Relaxed structures: P63/mmc InGaO3(10-12) on Fm-3m LuN(100)

1 cell of InGaO3(10-12) on 4 of LuN(100), with [1-210] along [011]; the film is strained by +0.4% and +0.1% in the plane and −0.1% along its normal. The learned potential PET-MAD placed the film on the substrate, for up to three pairs of terminations. DFT then relaxed up to 6 Å on each side of the interface, with the rest of the substrate held and the rest of the film rigid, and the same atoms of each slab alone.

The interface (14 Ga, 14 In, 40 Lu, 40 N and 42 O atoms), relaxed in r2SCAN+rVV10:
150
Lattice="3.3346 0 0 0 13.3384 0 0 0 53.76" pbc="T T F"
N 0.001 0.001 6.574
Lu 1.668 1.668 6.574
N 0.001 3.335 6.574
Lu 1.668 5.002 6.574
N 0.001 6.67 6.574
Lu 1.668 8.337 6.574
N 0.001 10.004 6.574
Lu 1.668 11.672 6.574
Lu 0.002 -0.001 8.874
N 1.667 1.67 8.855
Lu 0.002 3.334 8.874
N 1.667 5.004 8.855
Lu 0.002 6.668 8.874
N 1.667 8.339 8.855
Lu 0.002 10.003 8.874
N 1.667 11.673 8.855
N 0 0 11.215
Lu 1.667 1.667 11.215
N 0 3.335 11.215
Lu 1.667 5.002 11.215
N 0 6.669 11.215
Lu 1.667 8.336 11.215
N 0 10.004 11.215
Lu 1.667 11.671 11.215
Lu 0 0 13.573
N 1.667 1.667 13.573
Lu 0 3.335 13.573
N 1.667 5.002 13.573
Lu 0 6.669 13.573
N 1.667 8.336 13.573
Lu 0 10.004 13.573
N 1.667 11.671 13.573
N 0 0 15.931
Lu 1.667 1.667 15.931
N 0 3.335 15.931
Lu 1.667 5.002 15.931
N 0 6.669 15.931
Lu 1.667 8.336 15.931
N 0 10.004 15.931
Lu 1.667 11.671 15.931
Lu 0 0 18.289
N 1.667 1.667 18.289
Lu 0 3.335 18.289
N 1.667 5.002 18.289
Lu 0 6.669 18.289
N 1.667 8.336 18.289
Lu 0 10.004 18.289
N 1.667 11.671 18.289
N 0 0 20.646
Lu 1.667 1.667 20.646
N 0 3.335 20.646
Lu 1.667 5.002 20.646
N 0 6.669 20.646
Lu 1.667 8.336 20.646
N 0 10.004 20.646
Lu 1.667 11.671 20.646
Lu 0 0 23.004
N 1.667 1.667 23.004
Lu 0 3.335 23.004
N 1.667 5.002 23.004
Lu 0 6.669 23.004
N 1.667 8.336 23.004
Lu 0 10.004 23.004
N 1.667 11.671 23.004
Lu 1.638 1.679 25.336
N 3.318 3.288 25.326
Lu 1.673 5.01 25.307
N 0.029 6.689 25.314
N 3.302 0.023 25.408
Lu 1.706 8.327 25.368
N 0.018 10.001 25.397
Lu 1.649 11.667 25.402
N 1.674 5.021 27.488
Lu 3.294 3.458 27.699
Lu 0.068 6.595 27.673
N 1.811 8.333 27.711
Lu 0.063 9.969 27.739
N 1.572 11.636 27.674
Lu 3.235 0.007 27.774
N 1.567 1.674 27.968
O 3.024 12.514 29.742
O 3.175 3.752 29.783
O 0.522 6.808 29.825
Ga 1.36 11.684 29.896
In 1.361 2.171 30.23
In 2.17 8.127 30.182
O 0.855 9.859 30.163
Ga 0.571 5.161 30.883
O 2.935 1.367 31.467
O 2.301 5.899 31.638
O 1.244 12.37 31.748
O 1.144 3.633 31.891
O 2.637 8.467 32.286
Ga 2.902 12.908 32.376
In 1.056 9.787 32.864
In 2.806 2.947 33.014
Ga 2.603 6.624 33.329
O 2.799 11.072 33.318
O 2.789 0.418 34.117
O 0.959 7.13 34.132
O 2.761 4.878 34.2
O 1.133 2.518 34.309
Ga 1.103 0.766 35.056
O 1.104 9.627 35.082
In 1.105 4.306 35.486
In 2.772 10.975 35.485
Ga 1.105 7.848 35.917
O 1.105 12.325 35.889
O 1.103 1.594 36.787
O 2.772 3.784 36.808
O 1.104 6.073 36.757
O 2.772 8.263 36.777
Ga 2.771 2.008 37.648
O 2.771 10.869 37.674
In 2.772 5.548 38.078
In 1.105 12.217 38.077
O 2.772 0.228 38.481
Ga 2.772 9.09 38.509
O 2.772 7.314 39.349
O 2.771 2.836 39.379
O 1.105 5.026 39.4
O 1.105 9.505 39.369
Ga 1.103 3.25 40.24
O 1.104 12.11 40.266
In 2.772 0.12 40.669
In 1.105 6.789 40.67
O 1.105 1.47 41.073
Ga 1.105 10.332 41.101
O 1.103 4.105 41.913
O 2.771 6.283 42.009
O 1.103 8.547 41.972
O 2.772 10.729 41.964
Ga 2.77 4.476 42.697
O 2.771 13.335 42.858
In 1.104 1.314 43.258
In 2.77 8.105 43.291
O 2.771 2.7 43.547
Ga 2.773 11.536 43.742
O 2.769 5.132 44.477
O 1.106 12.034 44.537
O 2.772 9.791 44.562
O 1.102 7.397 44.662
Ga 1.103 5.667 45.226
O 1.103 1.54 45.522
In 2.769 2.965 45.694
In 1.095 9.219 46.079
Ga 1.103 13.042 46.172
O 1.102 4.187 46.346
O 2.77 12.816 46.826
O 2.759 8.795 47.115

The strained slab of P63/mmc InGaO3(10-12) alone (14 Ga, 14 In and 42 O atoms), relaxed in r2SCAN+rVV10:
70
Lattice="3.3346 0 0 0 13.3384 0 0 0 32" pbc="T T F"
O 2.738 2.345 6.97
O 2.767 11.632 7.25
O 1.095 6.932 7.754
Ga 1.099 11.407 7.902
In 1.073 1.926 7.994
In 2.764 8.158 8.371
O 1.097 9.582 8.555
Ga 1.095 5.45 8.859
O 1.092 3.721 9.425
O 2.769 1.325 9.536
O 1.099 12.426 9.531
O 2.762 5.963 9.614
Ga 2.766 12.922 10.329
O 2.764 8.41 10.522
In 2.761 3.015 10.786
In 1.097 9.8 10.816
O 2.765 11.122 11.212
Ga 2.763 6.64 11.378
O 2.763 0.38 12.121
O 1.095 2.562 12.111
O 2.763 4.835 12.077
O 1.096 7.011 12.165
Ga 1.095 0.781 12.978
O 1.096 9.642 13.004
In 1.096 4.321 13.408
In 2.764 10.991 13.407
Ga 1.097 7.864 13.839
O 1.097 12.34 13.811
O 1.095 1.609 14.709
O 2.764 3.8 14.73
O 1.096 6.088 14.679
O 2.764 8.279 14.699
Ga 2.763 2.023 15.57
O 2.763 10.884 15.596
In 2.764 5.563 16
In 1.097 12.232 15.999
O 2.764 0.244 16.403
Ga 2.764 9.105 16.431
O 2.763 2.851 17.301
O 1.097 5.041 17.322
O 2.763 7.33 17.271
O 1.096 9.521 17.291
Ga 1.095 3.265 18.162
O 1.096 12.126 18.188
In 2.764 0.136 18.591
In 1.096 6.805 18.592
O 1.097 1.486 18.995
Ga 1.097 10.347 19.023
O 1.095 4.12 19.835
O 2.763 6.298 19.931
O 1.095 8.563 19.894
O 2.763 10.744 19.886
Ga 2.762 4.492 20.619
O 2.763 0.012 20.78
In 1.095 1.329 21.18
In 2.762 8.12 21.212
O 2.763 2.715 21.469
Ga 2.765 11.551 21.664
O 2.761 5.147 22.399
O 2.764 9.806 22.484
O 1.097 12.05 22.459
O 1.093 7.412 22.584
Ga 1.094 5.682 23.148
O 1.095 1.556 23.444
In 2.761 2.981 23.616
In 1.087 9.235 24.001
Ga 1.094 13.057 24.094
O 1.094 4.202 24.268
O 2.761 12.832 24.748
O 2.751 8.811 25.037
